Relaxed point defects in Ca3Y4S8 (C2/m)

Each is one defect in a periodic cell, named by the atoms that it adds and removes. Nearby atoms may have rearranged, and its site needn't be the most stable one. Unless it was free, the lattice is the bulk crystal's, which may come from another functional.

One Y vacancy (Ca12S32Y15), relaxed in r2SCAN:
59
Lattice="0 -11.1724 0 -11.106 5.5862 5.605 -22.2819 22.3448 0.011" pbc="T T T"
S -5.568 -2.772 0.013
Ca -2.776 -2.797 0.009
Y -5.57 0 0.003
S -11.14 2.807 0.012
Ca -5.57 5.586 0.003
Ca -19.508 8.393 0.016
S -16.713 8.4 0.015
Y -16.711 11.172 0.008
Ca -16.711 16.759 0.008
Ca -2.754 -8.39 0.063
S -2.743 -5.587 0.066
S -8.308 0.01 0.078
S -13.882 5.567 0.089
S -11.14 8.331 0.1
Ca -22.292 11.23 0.085
S -19.453 11.183 0.087
Ca -19.531 13.987 0.088
Y -22.282 16.73 0.053
S -8.329 -2.733 2.808
S -11.104 0.006 2.83
Y -8.357 0.003 2.8
S -5.604 0.003 2.775
Y -16.645 2.775 2.81
S -13.884 2.836 2.808
Y -11.123 2.793 2.805
S -8.363 2.751 2.803
Y -5.602 2.811 2.801
S -16.643 5.583 2.835
Y -13.89 5.583 2.81
S -11.143 5.58 2.781
S -13.918 8.319 2.802
S -19.451 8.446 2.809
Y -16.692 8.374 2.805
Y -11.123 8.379 2.805
S -16.713 11.146 2.781
Y -19.501 11.228 2.816
S -19.294 13.893 2.816
S -25.235 14.038 2.805
Y -25.028 16.703 2.806
S -27.816 16.785 2.841
S -22.329 16.862 2.754
S -25.078 19.485 2.813
Y -27.837 19.557 2.816
Y -22.264 19.552 2.811
S -22.2 11.069 2.867
S -11.107 -2.745 5.51
S -13.939 5.576 5.533
S -19.504 11.173 5.544
Ca -24.997 13.944 5.534
Ca -19.493 13.976 5.547
S -25.076 16.748 5.535
Ca -22.237 16.701 5.537
S -30.647 22.364 5.533
S -11.106 2.779 5.599
Ca -19.471 8.384 5.601
S -16.678 8.358 5.597
Y -22.247 11.201 5.568
S -27.816 19.531 5.607
Ca -25.021 19.538 5.605

One S vacancy (Ca12S31Y16), relaxed in r2SCAN:
59
Lattice="0 -11.1724 0 -11.106 5.5862 5.605 -22.2819 22.3448 0.011" pbc="T T T"
S -5.57 -2.773 0.002
Ca -11.143 0 0.025
S -5.57 2.773 0.002
Y -11.126 5.586 0.03
Ca -19.497 8.381 0.011
Ca -13.925 8.382 0.007
Y -16.72 11.172 0.013
S -22.283 13.977 0.021
Ca -19.497 13.964 0.011
Ca -13.925 13.963 0.007
S -22.283 19.54 0.021
S -2.744 -5.586 0.077
S -8.311 0 0.079
S -13.864 5.586 0.07
S -19.462 11.172 0.091
Y -5.55 -8.376 2.802
Y -11.121 -2.774 2.813
Y -5.55 -2.796 2.802
S -8.337 -2.745 2.804
S -11.092 0 2.828
Y -8.331 0 2.805
S -5.576 0 2.776
S -8.337 2.745 2.804
S -13.909 2.842 2.806
Y -11.121 2.774 2.813
S -16.659 5.586 2.831
Y -13.908 5.586 2.804
S -11.146 5.586 2.776
S -13.909 8.331 2.806
S -19.479 8.424 2.808
Y -16.701 8.383 2.807
Y -19.529 11.172 2.818
S -16.766 11.172 2.785
S -19.479 13.921 2.808
S -25.032 14.006 2.811
Y -22.256 14.033 2.804
Y -16.701 13.962 2.807
S -27.807 16.759 2.841
Y -25.057 16.759 2.812
S -22.279 16.759 2.792
S -25.032 19.512 2.811
Y -22.256 19.484 2.804
S -13.925 5.586 5.533
S -19.502 11.172 5.542
S -25.078 16.759 5.536
S -30.644 22.345 5.54
Y -11.106 0 5.591
Ca -13.892 2.79 5.604
Y -16.675 5.586 5.606
Ca -11.1 5.586 5.594
S -22.248 8.406 5.602
Ca -19.462 8.381 5.606
Ca -13.892 8.382 5.604
Ca -27.814 11.172 5.612
Ca -16.681 11.172 5.607
S -22.248 13.939 5.602
S -27.816 13.984 5.612
Ca -19.462 13.964 5.606
S -27.816 19.533 5.612
